Relaxed structures: R-3m NaTlO2(10-14) on F-43m ZnSe(110)

3 cells of NaTlO2(10-14) on 3 of ZnSe(110), with [20-2-1] along [1-1-2]; the film is strained by +3.8% and −2.9% in the plane and +0.0% along its normal. The learned potential PET-MAD placed the film on the substrate, for up to three pairs of terminations. DFT then relaxed up to 6 Å on each side of the interface, with the rest of the substrate held and the rest of the film rigid, and the same atoms of each slab alone.

The interface (30 Na, 60 O, 30 Se, 30 Tl and 30 Zn atoms), relaxed in r2SCAN+rVV10:
180
Lattice="3.9914 5.6447 0 -7.9828 5.6447 0 0 0 56" pbc="T T F"
Se -3.995 4.356 6.875
Se -0.003 4.356 6.875
Se -3.995 10.001 6.875
Zn -2 3.236 7.508
Zn 1.991 3.236 7.508
Zn -2 8.88 7.508
Zn -3.991 5.633 8.944
Zn 0.001 5.633 8.944
Zn -3.991 11.277 8.944
Se -5.988 7.052 9.045
Se -1.996 7.052 9.045
Se 1.995 7.052 9.045
Zn -1.994 2.833 11.044
Zn 1.997 2.833 11.044
Se -3.991 4.252 11
Se 0 4.252 11
Zn -1.994 8.478 11.044
Se -3.991 9.897 11
Zn 0 0 13.013
Se -1.996 1.411 13.013
Zn -3.991 5.645 13.013
Zn 0 5.645 13.013
Se -5.987 7.056 13.013
Se -1.996 7.056 13.013
Zn -1.996 2.822 15.009
Zn 1.996 2.822 15.009
Se -3.991 4.234 15.009
Se 0 4.234 15.009
Zn -1.996 8.467 15.009
Se -3.991 9.878 15.009
Zn 0 0 17.005
Se -1.996 1.411 17.005
Zn -3.991 5.645 17.005
Zn 0 5.645 17.005
Se -5.987 7.056 17.005
Se -1.996 7.056 17.005
Zn -1.996 2.822 19
Zn 1.996 2.822 19
Se -3.991 4.234 19
Se 0 4.234 19
Zn -1.996 8.467 19
Se -3.991 9.878 19
Se -1.991 1.42 20.989
Zn -3.984 5.623 21.035
Zn -0.001 5.668 20.957
Se -5.989 7.021 20.953
Se -2 7.069 21.004
Zn -4 11.266 21.029
Zn -2.006 2.885 22.948
Se 0.04 4.197 22.919
Zn -5.942 8.37 22.964
Zn -1.995 8.483 23.011
Se -4.009 9.86 23.04
Se -3.997 4.273 23.082
Zn -0.022 6.025 24.426
Se -2.005 1.519 24.944
Zn 3.928 5.622 25.037
Se -6.041 7.102 24.978
Se -1.989 7.154 25.046
Zn -4.008 5.753 25.081
O -4.291 10.666 26.947
O -4.011 5.3 27.038
Na -4.24 8.186 27.32
Tl -0.873 1.474 27.722
Tl -3.583 3.182 27.661
Na 0.966 4.139 27.701
Tl -6.158 5.296 27.735
Na -1.626 5.987 27.726
O -1.411 3.598 27.81
O 0.8 6.616 27.905
O -1.845 8.714 27.893
O -6.663 7.393 27.994
O -1.004 1.206 30.072
O -3.67 3.196 30.07
Na -1.3 3.727 30.147
O -6.348 5.077 30.086
Tl 0.709 6.574 30.141
Tl -1.916 8.471 30.134
O 1.163 4.315 30.19
Na -3.937 5.61 30.204
O -1.583 6.19 30.203
Na -6.592 7.514 30.213
O -4.19 8.135 30.166
Tl -4.578 10.338 30.205
Na -0.947 1.386 32.515
Na -3.608 3.268 32.515
Tl 1.048 4.208 32.515
Na -6.269 5.149 32.515
Tl -1.612 6.09 32.515
O 0.645 6.47 32.461
Tl -4.273 7.971 32.515
O -2.016 8.351 32.461
O -4.677 10.233 32.461
O -1.212 3.828 32.569
O -3.873 5.71 32.569
O -6.534 7.591 32.569
O 0.961 4.094 34.824
O -1.699 5.976 34.824
O -4.36 7.857 34.824
O -0.896 1.453 34.933
O -3.557 3.334 34.933
Tl -1.296 3.715 34.878
O -6.218 5.216 34.933
Tl -3.957 5.596 34.878
Na 0.699 6.537 34.879
Tl -6.618 7.478 34.878
Na -1.962 8.419 34.879
Na -4.623 10.3 34.879
Tl -0.98 1.339 37.242
Tl -3.641 3.221 37.242
O -1.383 3.601 37.187
Na 1.015 4.162 37.242
Tl -6.302 5.103 37.242
O -4.044 5.482 37.187
Na -1.646 6.043 37.242
O -6.705 7.364 37.187
Na -4.307 7.925 37.242
O 0.751 6.604 37.296
O -1.91 8.485 37.296
O -4.571 10.367 37.296
O -1.067 1.225 39.551
O -3.728 3.107 39.551
Na -1.329 3.668 39.605
O -6.389 4.989 39.551
Na -3.99 5.55 39.605
Tl 0.667 6.49 39.605
Na -6.651 7.431 39.605
Tl -1.995 8.372 39.605
Tl -4.655 10.254 39.605
O 1.067 4.229 39.66
O -1.594 6.11 39.66
O -4.255 7.992 39.66
O 0.579 6.376 41.914
O -2.082 8.258 41.914
O -4.742 10.139 41.914
Na -1.013 1.293 41.969
Na -3.674 3.175 41.969
O -1.278 3.735 42.023
Tl 0.983 4.115 41.968
Na -6.335 5.056 41.969
O -3.939 5.617 42.023
Tl -1.678 5.997 41.968
O -6.6 7.498 42.023
Tl -4.339 7.878 41.968
Tl -1.362 3.621 44.331
O 0.896 4.001 44.277
Tl -4.023 5.503 44.331
O -1.765 5.883 44.277
Na 0.633 6.444 44.332
Tl -6.684 7.385 44.331
O -4.426 7.764 44.277
Na -2.028 8.325 44.332
Na -4.689 10.207 44.332
O -0.962 1.36 44.386
O -3.623 3.241 44.386
O -6.284 5.123 44.386
Tl -1.047 1.246 46.693
Tl -3.708 3.127 46.693
O -1.444 3.505 46.657
Na 0.956 4.077 46.677
Tl -6.369 5.009 46.693
O -4.105 5.386 46.657
Na -1.705 5.958 46.677
O 0.69 6.528 46.704
O -6.766 7.268 46.657
Na -4.366 7.84 46.677
O -1.971 8.41 46.704
O -4.632 10.291 46.704
O -1.162 1.087 49.026
O -3.823 2.968 49.026
O -6.484 4.85 49.026
Tl 0.575 6.361 49.022
Tl -2.085 8.243 49.022
Tl -4.746 10.124 49.022
Na -1.358 3.622 49.089
O 1.048 4.204 49.117
Na -4.019 5.503 49.089
O -1.613 6.086 49.117
Na -6.68 7.385 49.089
O -4.274 7.967 49.117

The strained slab of R-3m NaTlO2(10-14) alone (30 Na, 60 O and 30 Tl atoms), relaxed in r2SCAN+rVV10:
120
Lattice="3.9914 5.6447 0 -7.9828 5.6447 0 0 0 34.56" pbc="T T F"
O -1.359 3.601 6.59
Na 1.033 4.18 6.616
O -4.019 5.483 6.59
Na -1.624 6.061 6.614
O -6.681 7.364 6.59
Na -4.284 7.946 6.613
Tl -0.895 1.451 6.681
Tl -3.555 3.333 6.682
Tl -6.216 5.215 6.682
O 0.831 6.737 6.675
O -1.83 8.619 6.674
O -4.491 10.5 6.675
O -1.015 1.286 8.987
O -3.676 3.168 8.988
Na -1.278 3.734 9.029
O 1.124 4.313 9.043
O -6.337 5.049 8.988
Na -3.939 5.613 9.029
O -1.536 6.195 9.043
Tl 0.725 6.571 9.006
Na -6.598 7.497 9.028
O -4.198 8.076 9.043
Tl -1.936 8.452 9.006
Tl -4.597 10.334 9.006
O 0.64 6.457 11.316
O -2.021 8.339 11.316
O -4.682 10.22 11.316
Na -0.952 1.374 11.371
Na -3.613 3.255 11.371
O -1.217 3.816 11.425
Tl 1.044 4.196 11.371
Na -6.274 5.137 11.371
O -3.878 5.697 11.425
Tl -1.617 6.078 11.371
O -6.539 7.579 11.425
Tl -4.278 7.959 11.371
Tl -1.301 3.702 13.734
O 0.957 4.082 13.68
Tl -3.962 5.584 13.734
O -1.704 5.964 13.68
Na 0.694 6.525 13.734
Tl -6.623 7.465 13.734
O -4.365 7.845 13.68
Na -1.967 8.406 13.734
Na -4.628 10.288 13.734
O -0.901 1.441 13.789
O -3.562 3.322 13.789
O -6.223 5.204 13.789
O -1.388 3.588 16.043
O -4.049 5.47 16.043
O -6.71 7.351 16.043
Tl -0.985 1.327 16.098
Tl -3.646 3.209 16.098
Na 1.01 4.15 16.098
Tl -6.307 5.09 16.098
Na -1.651 6.031 16.098
Na -4.312 7.913 16.098
O 0.745 6.591 16.152
O -1.915 8.473 16.152
O -4.576 10.355 16.152
O -1.072 1.213 18.407
O -3.733 3.095 18.407
O -6.394 4.976 18.407
Na -1.335 3.656 18.461
O 1.062 4.216 18.515
Na -3.995 5.537 18.461
O -1.599 6.098 18.515
Tl 0.661 6.478 18.461
Na -6.656 7.419 18.461
O -4.26 7.979 18.515
Tl -2 8.36 18.461
Tl -4.66 10.241 18.461
Na -1.018 1.281 20.825
Na -3.679 3.162 20.825
Tl 0.978 4.103 20.824
Na -6.34 5.044 20.825
Tl -1.683 5.984 20.824
O 0.574 6.364 20.77
Tl -4.344 7.866 20.824
O -2.087 8.246 20.77
O -4.747 10.127 20.77
O -1.283 3.723 20.879
O -3.944 5.604 20.879
O -6.605 7.486 20.879
O 0.891 3.989 23.133
O -1.77 5.87 23.133
O -4.431 7.752 23.133
O -0.967 1.347 23.242
O -3.628 3.229 23.242
Tl -1.367 3.609 23.188
O -6.289 5.111 23.242
Tl -4.028 5.491 23.188
Na 0.628 6.432 23.188
Tl -6.689 7.372 23.188
Na -2.033 8.313 23.188
Na -4.694 10.195 23.188
Tl -1.052 1.234 25.549
Tl -3.713 3.115 25.549
O -1.449 3.493 25.513
Na 0.951 4.064 25.533
Tl -6.374 4.997 25.549
O -4.11 5.374 25.513
Na -1.71 5.946 25.533
O -6.771 7.256 25.513
Na -4.371 7.828 25.533
O 0.685 6.516 25.56
O -1.976 8.397 25.56
O -4.637 10.279 25.56
O -1.167 1.074 27.882
O -3.828 2.956 27.882
Na -1.363 3.61 27.945
O -6.489 4.837 27.882
Na -4.024 5.491 27.945
Tl 0.571 6.349 27.878
Na -6.685 7.373 27.945
Tl -2.09 8.23 27.878
Tl -4.751 10.112 27.878
O 1.043 4.192 27.973
O -1.618 6.074 27.973
O -4.279 7.955 27.973
